Relaxed structures from a DFT study of Cr on Ru's site at the I2 stacking fault on (0001) in Ru (P63/mmc)

They can include metastable forms and reference structures, such as a clean host or a free molecule. Learned potentials proposed many of the starting structures, and made any amorphous part.

A guest at one site (CrRu143, net moment 1.1 μB), relaxed in r2SCAN:
144
Lattice="8.1128 -4.6839 0 0 9.3679 0 -1.3521 -0.7807 25.6536" pbc="T T T"
Ru 6.77 -3.897 2.089
Ru 2.697 -1.557 2.089
Ru 5.409 -1.56 2.089
Cr 1.354 0.782 2.091
Ru 4.049 0.786 2.089
Ru 6.762 0.782 2.089
Ru 0.001 3.114 2.089
Ru 2.706 3.114 2.089
Ru 5.41 3.124 2.089
Ru 1.353 5.465 2.089
Ru 4.058 5.465 2.089
Ru 0.01 7.812 2.089
Ru 4.06 -2.339 4.221
Ru 6.766 -2.341 4.22
Ru 0.012 0.007 4.217
Ru 2.7 0.007 4.217
Ru 5.411 0.001 4.221
Ru 1.355 2.335 4.217
Ru 4.059 2.343 4.22
Ru 6.764 2.345 4.221
Ru 0.005 4.686 4.221
Ru 2.707 4.686 4.221
Ru 5.413 4.685 4.221
Ru 1.356 7.03 4.22
Ru 6.761 -3.901 6.362
Ru 2.703 -1.562 6.364
Ru 5.408 -1.561 6.359
Ru 1.353 0.781 6.351
Ru 4.057 0.783 6.363
Ru 6.761 0.781 6.362
Ru -0.001 3.122 6.364
Ru 2.706 3.122 6.363
Ru 5.409 3.123 6.36
Ru 1.352 5.464 6.359
Ru 4.057 5.465 6.362
Ru 0.002 7.806 6.362
Ru 4.059 -2.341 8.474
Ru 6.763 -2.341 8.471
Ru 0.002 0.001 8.472
Ru 2.705 0.002 8.473
Ru 5.411 0.001 8.474
Ru 1.354 2.342 8.473
Ru 4.058 2.343 8.471
Ru 6.762 2.343 8.474
Ru 0.002 4.686 8.474
Ru 2.706 4.685 8.474
Ru 5.41 4.685 8.474
Ru 1.354 7.028 8.471
Ru 6.752 -3.909 10.607
Ru 2.695 -1.567 10.607
Ru 5.398 -1.565 10.606
Ru 1.341 0.774 10.6
Ru 4.047 0.774 10.607
Ru 6.751 0.775 10.606
Ru -0.01 3.117 10.607
Ru 2.694 3.118 10.607
Ru 5.4 3.118 10.607
Ru 1.343 5.457 10.606
Ru 4.046 5.459 10.606
Ru -0.01 7.802 10.607
Ru 5.419 -3.117 12.838
Ru 1.363 -0.777 12.838
Ru 4.066 -0.776 12.835
Ru 6.771 -0.776 12.837
Ru 0.009 1.569 12.838
Ru 2.715 1.567 12.838
Ru 5.417 1.568 12.836
Ru 1.361 3.91 12.835
Ru 4.066 3.907 12.836
Ru 6.77 3.908 12.836
Ru 0.011 6.252 12.838
Ru 2.713 6.252 12.837
Ru 4.055 -2.343 14.97
Ru 6.759 -2.343 14.97
Ru -0.002 -0.001 14.97
Ru 2.702 -0.001 14.97
Ru 5.406 -0.001 14.97
Ru 1.35 2.341 14.97
Ru 4.054 2.341 14.97
Ru 6.759 2.341 14.969
Ru -0.002 4.683 14.97
Ru 2.702 4.683 14.97
Ru 5.407 4.683 14.969
Ru 1.35 7.025 14.97
Ru 5.408 -3.123 17.083
Ru 1.351 -0.781 17.083
Ru 4.056 -0.781 17.083
Ru 6.76 -0.781 17.083
Ru 0 1.56 17.083
Ru 2.704 1.561 17.084
Ru 5.409 1.561 17.083
Ru 1.352 3.903 17.083
Ru 4.056 3.904 17.083
Ru 6.761 3.903 17.082
Ru -0.001 6.245 17.083
Ru 2.704 6.245 17.083
Ru 4.053 -2.344 19.222
Ru 6.756 -2.345 19.222
Ru -0.004 -0.002 19.228
Ru 2.7 -0.002 19.222
Ru 5.405 -0.002 19.222
Ru 1.349 2.339 19.222
Ru 4.053 2.34 19.222
Ru 6.758 2.34 19.222
Ru -0.003 4.682 19.222
Ru 2.701 4.682 19.222
Ru 5.406 4.682 19.222
Ru 1.348 7.023 19.222
Ru 5.407 -3.124 21.359
Ru 1.351 -0.781 21.357
Ru 4.056 -0.781 21.355
Ru 6.759 -0.781 21.355
Ru -0.001 1.561 21.357
Ru 2.702 1.56 21.359
Ru 5.407 1.56 21.355
Ru 1.351 3.903 21.355
Ru 4.055 3.903 21.355
Ru 6.759 3.903 21.357
Ru -0.002 6.245 21.359
Ru 2.703 6.244 21.355
Ru 4.054 -2.343 23.487
Ru 6.757 -2.344 23.482
Ru -0.002 -0.001 23.495
Ru 2.702 0 23.483
Ru 5.406 -0.002 23.485
Ru 1.351 2.34 23.483
Ru 4.055 2.341 23.487
Ru 6.76 2.34 23.483
Ru -0.002 4.682 23.487
Ru 2.702 4.683 23.485
Ru 5.406 4.685 23.483
Ru 1.348 7.023 23.482
Ru 2.707 -3.12 25.615
Ru 5.413 -3.122 25.616
Ru -1.342 -0.775 25.618
Ru 1.346 -0.775 25.619
Ru 4.058 -0.78 25.615
Ru 0.002 1.553 25.619
Ru 2.705 1.562 25.616
Ru 5.411 1.564 25.614
Ru -1.349 3.904 25.615
Ru 1.353 3.904 25.615
Ru 4.06 3.904 25.614
Ru 0.003 6.249 25.616

A guest at one site (CrRu143, net moment 1.5 μB), relaxed in r2SCAN:
144
Lattice="8.1128 -4.6839 0 0 9.3679 0 -1.3521 -0.7807 25.6536" pbc="T T T"
Ru 6.763 -3.902 2.089
Ru 2.705 -1.561 2.088
Ru 5.411 -1.561 2.089
Ru 1.353 0.781 2.096
Ru 4.058 0.782 2.088
Ru 6.762 0.782 2.09
Ru 0.001 3.123 2.088
Ru 2.706 3.123 2.088
Ru 5.409 3.123 2.089
Ru 1.354 5.466 2.089
Ru 4.058 5.465 2.09
Ru 0.002 7.808 2.089
Ru 4.061 -2.341 4.222
Ru 6.765 -2.34 4.228
Ru 0.004 0.002 4.223
Ru 2.708 0.002 4.223
Ru 5.413 0.002 4.222
Ru 1.356 2.344 4.223
Ru 4.06 2.344 4.228
Ru 6.764 2.343 4.222
Ru 0.003 4.687 4.222
Ru 2.709 4.687 4.222
Ru 5.411 4.686 4.222
Ru 1.356 7.028 4.228
Ru 6.762 -3.902 6.358
Ru 2.704 -1.561 6.358
Ru 5.41 -1.561 6.366
Ru 1.353 0.781 6.369
Ru 4.056 0.781 6.359
Ru 6.761 0.781 6.362
Ru 0 3.122 6.358
Ru 2.705 3.122 6.359
Ru 5.408 3.122 6.365
Ru 1.353 5.466 6.366
Ru 4.057 5.465 6.362
Ru 0.002 7.807 6.358
Ru 4.059 -2.341 8.472
Ru 6.768 -2.344 8.481
Ru 0.008 0.005 8.477
Ru 2.699 0.004 8.479
Ru 5.411 0.001 8.472
Ru 1.354 2.336 8.479
Ru 4.053 2.34 8.48
Ru 6.763 2.343 8.472
Ru 0.002 4.685 8.472
Ru 2.707 4.686 8.472
Ru 5.411 4.685 8.472
Ru 1.354 7.034 8.481
Ru 6.741 -3.913 10.609
Ru 2.705 -1.572 10.609
Ru 5.397 -1.565 10.605
Cr 1.34 0.774 10.625
Ru 4.056 0.77 10.609
Ru 6.75 0.775 10.606
Ru -0.009 3.129 10.609
Ru 2.695 3.128 10.609
Ru 5.402 3.119 10.606
Ru 1.343 5.456 10.605
Ru 4.046 5.458 10.606
Ru -0.018 7.795 10.609
Ru 5.427 -3.112 12.838
Ru 1.362 -0.786 12.836
Ru 4.056 -0.77 12.83
Ru 6.77 -0.785 12.837
Ru 0 1.573 12.836
Ru 2.72 1.57 12.835
Ru 5.41 1.572 12.837
Ru 1.361 3.898 12.83
Ru 4.066 3.899 12.837
Ru 6.78 3.914 12.831
Ru 0.018 6.256 12.838
Ru 2.705 6.255 12.837
Ru 4.055 -2.343 14.969
Ru 6.759 -2.344 14.97
Ru 0 0 14.969
Ru 2.702 0 14.969
Ru 5.406 -0.001 14.97
Ru 1.35 2.34 14.969
Ru 4.053 2.34 14.969
Ru 6.759 2.341 14.969
Ru -0.002 4.683 14.969
Ru 2.702 4.683 14.97
Ru 5.407 4.683 14.969
Ru 1.35 7.026 14.97
Ru 5.408 -3.123 17.081
Ru 1.351 -0.78 17.083
Ru 4.056 -0.781 17.079
Ru 6.76 -0.78 17.081
Ru 0 1.56 17.083
Ru 2.703 1.56 17.084
Ru 5.409 1.561 17.081
Ru 1.352 3.902 17.079
Ru 4.056 3.904 17.081
Ru 6.761 3.904 17.079
Ru -0.001 6.244 17.081
Ru 2.704 6.244 17.081
Ru 4.053 -2.344 19.221
Ru 6.757 -2.344 19.22
Ru -0.005 -0.003 19.222
Ru 2.701 -0.002 19.221
Ru 5.405 -0.002 19.222
Ru 1.348 2.34 19.221
Ru 4.053 2.34 19.219
Ru 6.757 2.34 19.221
Ru -0.004 4.682 19.221
Ru 2.7 4.682 19.222
Ru 5.405 4.682 19.221
Ru 1.348 7.023 19.22
Ru 5.407 -3.123 21.356
Ru 1.351 -0.782 21.356
Ru 4.055 -0.782 21.354
Ru 6.759 -0.781 21.354
Ru -0.001 1.561 21.356
Ru 2.703 1.561 21.357
Ru 5.407 1.56 21.354
Ru 1.351 3.903 21.354
Ru 4.055 3.902 21.354
Ru 6.759 3.903 21.355
Ru -0.001 6.244 21.356
Ru 2.703 6.244 21.354
Ru 4.054 -2.343 23.484
Ru 6.758 -2.343 23.483
Ru -0.003 -0.001 23.485
Ru 2.702 -0.001 23.484
Ru 5.406 -0.001 23.485
Ru 1.35 2.341 23.484
Ru 4.054 2.341 23.484
Ru 6.759 2.341 23.484
Ru -0.002 4.683 23.484
Ru 2.702 4.682 23.485
Ru 5.406 4.683 23.484
Ru 1.35 7.024 23.483
Ru 2.706 -3.122 25.614
Ru 5.411 -3.121 25.614
Ru -1.349 -0.779 25.612
Ru 1.354 -0.779 25.612
Ru 4.059 -0.779 25.613
Ru 0.002 1.562 25.612
Ru 2.706 1.563 25.615
Ru 5.411 1.563 25.614
Ru -1.35 3.905 25.614
Ru 1.355 3.905 25.613
Ru 4.059 3.905 25.614
Ru 0.002 6.247 25.614

A guest at one site (CrRu143, net moment 0.9 μB), relaxed in r2SCAN:
144
Lattice="8.1128 -4.6839 0 0 9.3679 0 -1.3521 -0.7807 25.6536" pbc="T T T"
Ru 6.762 -3.903 2.092
Ru 2.705 -1.56 2.093
Ru 5.41 -1.56 2.089
Ru 1.353 0.781 2.092
Ru 4.059 0.782 2.089
Ru 6.762 0.781 2.089
Ru 0.002 3.123 2.093
Ru 2.706 3.124 2.089
Ru 5.411 3.124 2.093
Ru 1.354 5.465 2.089
Ru 4.057 5.466 2.089
Ru 0.001 7.808 2.092
Ru 4.061 -2.34 4.226
Ru 6.766 -2.338 4.221
Ru 0.004 0.002 4.235
Ru 2.709 0.001 4.221
Ru 5.413 0.002 4.224
Ru 1.355 2.346 4.221
Ru 4.06 2.344 4.226
Ru 6.763 2.344 4.221
Ru 0.004 4.687 4.226
Ru 2.708 4.686 4.224
Ru 5.411 4.685 4.221
Ru 1.358 7.029 4.221
Ru 6.771 -3.908 6.367
Ru 2.702 -1.56 6.365
Ru 5.409 -1.562 6.364
Ru 1.344 0.776 6.367
Ru 4.056 0.781 6.364
Ru 6.762 0.782 6.364
Ru 0 3.12 6.365
Ru 2.704 3.122 6.364
Ru 5.412 3.125 6.365
Ru 1.352 5.466 6.364
Ru 4.058 5.465 6.364
Ru 0.001 7.818 6.367
Ru 4.058 -2.34 8.474
Ru 6.772 -2.347 8.475
Cr 0.003 0.002 8.484
Ru 2.696 -0.004 8.475
Ru 5.411 0.001 8.474
Ru 1.344 2.337 8.475
Ru 4.059 2.343 8.473
Ru 6.764 2.355 8.475
Ru 0.002 4.684 8.474
Ru 2.706 4.685 8.474
Ru 5.421 4.68 8.475
Ru 1.354 7.038 8.475
Ru 6.756 -3.912 10.603
Ru 2.689 -1.565 10.606
Ru 5.399 -1.567 10.603
Ru 1.337 0.772 10.603
Ru 4.046 0.776 10.604
Ru 6.752 0.775 10.604
Ru -0.01 3.111 10.606
Ru 2.696 3.116 10.604
Ru 5.404 3.12 10.607
Ru 1.342 5.459 10.603
Ru 4.047 5.46 10.604
Ru -0.01 7.807 10.603
Ru 5.418 -3.117 12.831
Ru 1.359 -0.774 12.837
Ru 4.066 -0.775 12.837
Ru 6.77 -0.775 12.837
Ru 0.009 1.564 12.837
Ru 2.712 1.566 12.83
Ru 5.419 1.567 12.838
Ru 1.362 3.909 12.837
Ru 4.066 3.909 12.838
Ru 6.772 3.91 12.837
Ru 0.009 6.251 12.831
Ru 2.714 6.251 12.837
Ru 4.055 -2.344 14.967
Ru 6.758 -2.344 14.969
Ru -0.002 -0.001 14.97
Ru 2.702 -0.001 14.969
Ru 5.407 -0.001 14.967
Ru 1.35 2.341 14.969
Ru 4.053 2.34 14.967
Ru 6.759 2.341 14.968
Ru -0.002 4.684 14.967
Ru 2.702 4.683 14.967
Ru 5.407 4.683 14.968
Ru 1.349 7.025 14.969
Ru 5.408 -3.123 17.081
Ru 1.352 -0.782 17.081
Ru 4.056 -0.781 17.082
Ru 6.76 -0.781 17.081
Ru -0.001 1.562 17.081
Ru 2.704 1.561 17.08
Ru 5.408 1.561 17.081
Ru 1.352 3.903 17.082
Ru 4.056 3.903 17.081
Ru 6.759 3.903 17.082
Ru -0.001 6.245 17.081
Ru 2.704 6.245 17.081
Ru 4.052 -2.344 19.22
Ru 6.757 -2.345 19.222
Ru -0.004 -0.002 19.221
Ru 2.7 -0.002 19.221
Ru 5.404 -0.003 19.219
Ru 1.349 2.339 19.221
Ru 4.053 2.34 19.222
Ru 6.757 2.34 19.222
Ru -0.004 4.681 19.22
Ru 2.7 4.682 19.219
Ru 5.405 4.682 19.222
Ru 1.347 7.024 19.222
Ru 5.407 -3.123 21.355
Ru 1.351 -0.782 21.355
Ru 4.055 -0.781 21.356
Ru 6.759 -0.782 21.355
Ru -0.002 1.561 21.355
Ru 2.703 1.561 21.355
Ru 5.407 1.56 21.355
Ru 1.351 3.902 21.356
Ru 4.054 3.902 21.355
Ru 6.759 3.903 21.357
Ru -0.001 6.244 21.355
Ru 2.703 6.244 21.355
Ru 4.054 -2.343 23.485
Ru 6.758 -2.344 23.485
Ru -0.003 -0.002 23.484
Ru 2.702 -0.001 23.485
Ru 5.406 -0.001 23.484
Ru 1.35 2.341 23.485
Ru 4.055 2.341 23.485
Ru 6.759 2.341 23.484
Ru -0.002 4.682 23.485
Ru 2.702 4.683 23.484
Ru 5.407 4.682 23.484
Ru 1.349 7.025 23.485
Ru 2.706 -3.121 25.614
Ru 5.412 -3.121 25.614
Ru -1.35 -0.779 25.62
Ru 1.354 -0.78 25.614
Ru 4.059 -0.779 25.615
Ru 0.002 1.562 25.614
Ru 2.707 1.563 25.614
Ru 5.411 1.563 25.614
Ru -1.35 3.904 25.614
Ru 1.355 3.905 25.615
Ru 4.059 3.904 25.614
Ru 0.003 6.247 25.614

A guest at one site (CrRu143, net moment 0.7 μB), relaxed in r2SCAN:
144
Lattice="8.1128 -4.6839 0 0 9.3679 0 -1.3521 -0.7807 25.6536" pbc="T T T"
Ru 6.762 -3.901 2.089
Ru 2.704 -1.561 2.088
Ru 5.409 -1.56 2.091
Ru 1.354 0.782 2.101
Ru 4.058 0.783 2.089
Ru 6.762 0.782 2.09
Ru 0 3.123 2.088
Ru 2.707 3.123 2.089
Ru 5.411 3.124 2.091
Ru 1.354 5.465 2.091
Ru 4.058 5.465 2.09
Ru 0.003 7.807 2.089
Ru 4.061 -2.339 4.225
Ru 6.766 -2.34 4.225
Ru 0.013 0.008 4.23
Ru 2.699 0.008 4.23
Ru 5.411 0.002 4.225
Ru 1.356 2.333 4.23
Ru 4.06 2.344 4.225
Ru 6.764 2.346 4.225
Ru 0.005 4.686 4.225
Ru 2.707 4.686 4.225
Ru 5.414 4.685 4.225
Ru 1.357 7.03 4.225
Ru 6.771 -3.897 6.361
Ru 2.696 -1.556 6.361
Ru 5.409 -1.561 6.362
Cr 1.353 0.781 6.372
Ru 4.047 0.787 6.361
Ru 6.761 0.781 6.362
Ru 0 3.113 6.361
Ru 2.705 3.112 6.361
Ru 5.409 3.123 6.362
Ru 1.353 5.465 6.362
Ru 4.057 5.465 6.362
Ru 0.01 7.813 6.361
Ru 4.058 -2.339 8.472
Ru 6.765 -2.342 8.472
Ru 0.012 0.007 8.465
Ru 2.696 0.007 8.465
Ru 5.409 0 8.472
Ru 1.354 2.332 8.465
Ru 4.057 2.342 8.472
Ru 6.763 2.345 8.472
Ru 0.004 4.684 8.472
Ru 2.705 4.684 8.472
Ru 5.413 4.684 8.472
Ru 1.354 7.029 8.472
Ru 6.749 -3.911 10.61
Ru 2.698 -1.568 10.611
Ru 5.397 -1.565 10.603
Ru 1.342 0.775 10.591
Ru 4.05 0.773 10.61
Ru 6.751 0.775 10.606
Ru -0.009 3.12 10.611
Ru 2.694 3.121 10.61
Ru 5.401 3.118 10.604
Ru 1.343 5.457 10.603
Ru 4.046 5.459 10.606
Ru -0.012 7.801 10.61
Ru 5.42 -3.119 12.834
Ru 1.361 -0.777 12.838
Ru 4.064 -0.774 12.834
Ru 6.773 -0.776 12.833
Ru 0.008 1.567 12.838
Ru 2.715 1.568 12.839
Ru 5.415 1.565 12.833
Ru 1.362 3.907 12.834
Ru 4.063 3.907 12.833
Ru 6.773 3.91 12.834
Ru 0.009 6.253 12.834
Ru 2.714 6.254 12.833
Ru 4.054 -2.343 14.969
Ru 6.758 -2.343 14.968
Ru -0.002 -0.001 14.97
Ru 2.702 -0.001 14.969
Ru 5.407 -0.001 14.969
Ru 1.35 2.341 14.969
Ru 4.055 2.341 14.969
Ru 6.759 2.34 14.969
Ru -0.002 4.683 14.969
Ru 2.703 4.683 14.969
Ru 5.406 4.683 14.969
Ru 1.35 7.025 14.968
Ru 5.408 -3.123 17.082
Ru 1.352 -0.781 17.083
Ru 4.056 -0.781 17.082
Ru 6.76 -0.781 17.082
Ru -0.001 1.561 17.083
Ru 2.704 1.561 17.083
Ru 5.408 1.561 17.082
Ru 1.352 3.903 17.082
Ru 4.056 3.904 17.082
Ru 6.76 3.903 17.082
Ru -0.001 6.245 17.082
Ru 2.704 6.244 17.082
Ru 4.052 -2.344 19.221
Ru 6.756 -2.344 19.221
Ru -0.004 -0.002 19.223
Ru 2.7 -0.002 19.221
Ru 5.404 -0.003 19.222
Ru 1.348 2.34 19.221
Ru 4.053 2.34 19.221
Ru 6.757 2.34 19.221
Ru -0.004 4.681 19.221
Ru 2.7 4.681 19.222
Ru 5.405 4.682 19.221
Ru 1.348 7.023 19.221
Ru 5.407 -3.123 21.356
Ru 1.351 -0.782 21.355
Ru 4.055 -0.782 21.356
Ru 6.759 -0.781 21.355
Ru -0.002 1.56 21.355
Ru 2.703 1.561 21.356
Ru 5.407 1.56 21.355
Ru 1.351 3.902 21.356
Ru 4.055 3.903 21.355
Ru 6.759 3.903 21.355
Ru -0.002 6.244 21.356
Ru 2.703 6.244 21.355
Ru 4.054 -2.343 23.486
Ru 6.758 -2.344 23.485
Ru -0.002 -0.001 23.489
Ru 2.702 -0.001 23.485
Ru 5.406 -0.001 23.486
Ru 1.35 2.34 23.485
Ru 4.054 2.341 23.486
Ru 6.759 2.341 23.485
Ru -0.002 4.683 23.486
Ru 2.702 4.683 23.486
Ru 5.407 4.683 23.485
Ru 1.349 7.024 23.485
Ru 2.707 -3.122 25.614
Ru 5.411 -3.122 25.617
Ru -1.349 -0.779 25.616
Ru 1.354 -0.779 25.616
Ru 4.059 -0.779 25.614
Ru 0.002 1.562 25.616
Ru 2.706 1.562 25.617
Ru 5.411 1.562 25.614
Ru -1.35 3.905 25.614
Ru 1.355 3.905 25.614
Ru 4.058 3.905 25.614
Ru 0.002 6.247 25.617

A guest at one site (CrRu143, net moment 0.9 μB), relaxed in r2SCAN:
144
Lattice="8.1128 -4.6839 0 0 9.3679 0 -1.3521 -0.7807 25.6536" pbc="T T T"
Ru 6.771 -3.907 2.082
Ru 2.705 -1.56 2.086
Ru 5.41 -1.562 2.087
Ru 1.345 0.777 2.083
Ru 4.057 0.782 2.087
Ru 6.763 0.782 2.087
Ru 0.001 3.122 2.086
Ru 2.706 3.122 2.087
Ru 5.411 3.124 2.086
Ru 1.352 5.466 2.087
Ru 4.059 5.466 2.087
Ru 0.002 7.817 2.082
Ru 4.061 -2.34 4.22
Ru 6.766 -2.338 4.224
Ru 0.004 0.002 4.211
Ru 2.708 0 4.224
Ru 5.413 0.002 4.222
Ru 1.354 2.345 4.224
Ru 4.06 2.344 4.221
Ru 6.763 2.345 4.224
Ru 0.004 4.687 4.22
Ru 2.708 4.686 4.222
Ru 5.412 4.684 4.224
Ru 1.358 7.029 4.224
Ru 6.761 -3.903 6.36
Ru 2.704 -1.56 6.359
Ru 5.409 -1.56 6.362
Ru 1.352 0.781 6.36
Ru 4.057 0.781 6.361
Ru 6.761 0.781 6.361
Ru 0.001 3.122 6.359
Ru 2.705 3.124 6.361
Ru 5.41 3.123 6.358
Ru 1.353 5.464 6.362
Ru 4.056 5.465 6.361
Ru 0 7.807 6.36
Ru 4.058 -2.341 8.473
Ru 6.763 -2.34 8.474
Ru 0.002 0.001 8.47
Ru 2.706 0 8.474
Ru 5.41 0.001 8.473
Ru 1.353 2.343 8.474
Ru 4.059 2.343 8.473
Ru 6.762 2.344 8.473
Ru 0.002 4.685 8.473
Ru 2.706 4.685 8.473
Ru 5.411 4.684 8.473
Ru 1.355 7.027 8.474
Ru 6.75 -3.908 10.607
Ru 2.694 -1.567 10.607
Ru 5.399 -1.567 10.606
Ru 1.343 0.775 10.608
Ru 4.047 0.775 10.607
Ru 6.752 0.775 10.607
Ru -0.01 3.117 10.607
Ru 2.695 3.117 10.607
Ru 5.399 3.117 10.607
Ru 1.342 5.459 10.606
Ru 4.047 5.459 10.607
Ru -0.009 7.8 10.607
Ru 5.418 -3.116 12.836
Ru 1.362 -0.776 12.836
Ru 4.067 -0.775 12.838
Ru 6.77 -0.775 12.837
Ru 0.009 1.567 12.836
Ru 2.713 1.566 12.836
Ru 5.418 1.566 12.836
Ru 1.362 3.909 12.838
Ru 4.065 3.909 12.836
Ru 6.771 3.909 12.839
Ru 0.01 6.25 12.836
Ru 2.714 6.25 12.837
Ru 4.054 -2.343 14.97
Ru 6.759 -2.343 14.971
Ru -0.003 -0.001 14.97
Ru 2.702 -0.001 14.971
Ru 5.407 -0.001 14.97
Ru 1.35 2.341 14.971
Ru 4.055 2.341 14.97
Ru 6.759 2.341 14.97
Ru -0.002 4.683 14.97
Ru 2.703 4.683 14.97
Ru 5.407 4.683 14.97
Ru 1.35 7.025 14.971
Ru 5.408 -3.123 17.083
Ru 1.351 -0.782 17.083
Ru 4.056 -0.781 17.083
Ru 6.76 -0.781 17.083
Ru -0.001 1.561 17.083
Ru 2.704 1.561 17.083
Ru 5.408 1.561 17.083
Ru 1.352 3.903 17.083
Ru 4.056 3.902 17.083
Ru 6.76 3.903 17.089
Ru 0 6.245 17.083
Ru 2.703 6.245 17.083
Ru 4.052 -2.343 19.221
Ru 6.757 -2.345 19.225
Ru -0.004 -0.002 19.224
Ru 2.701 -0.002 19.221
Ru 5.404 -0.003 19.221
Ru 1.348 2.34 19.221
Ru 4.053 2.34 19.225
Ru 6.757 2.34 19.224
Ru -0.003 4.681 19.221
Ru 2.7 4.682 19.221
Ru 5.405 4.682 19.224
Ru 1.348 7.024 19.225
Ru 5.408 -3.122 21.354
Ru 1.351 -0.783 21.354
Ru 4.055 -0.781 21.356
Ru 6.759 -0.781 21.358
Ru -0.002 1.562 21.354
Ru 2.702 1.56 21.358
Ru 5.406 1.561 21.355
Ru 1.351 3.902 21.356
Ru 4.054 3.901 21.355
Ru 6.759 3.902 21.366
Ru 0 6.245 21.354
Ru 2.704 6.244 21.358
Ru 4.054 -2.344 23.486
Ru 6.758 -2.345 23.487
Ru -0.012 -0.007 23.49
Ru 2.701 -0.001 23.486
Ru 5.407 -0.001 23.486
Ru 1.35 2.339 23.486
Ru 4.056 2.342 23.487
Ru 6.759 2.351 23.491
Ru -0.003 4.683 23.486
Ru 2.703 4.683 23.486
Ru 5.416 4.678 23.491
Ru 1.348 7.025 23.487
Ru 2.707 -3.121 25.613
Ru 5.42 -3.126 25.613
Cr -1.35 -0.779 25.617
Ru 1.346 -0.785 25.613
Ru 4.059 -0.779 25.613
Ru -0.007 1.558 25.613
Ru 2.706 1.563 25.613
Ru 5.411 1.573 25.613
Ru -1.35 3.905 25.613
Ru 1.354 3.904 25.613
Ru 4.068 3.9 25.613
Ru 0.003 6.257 25.613
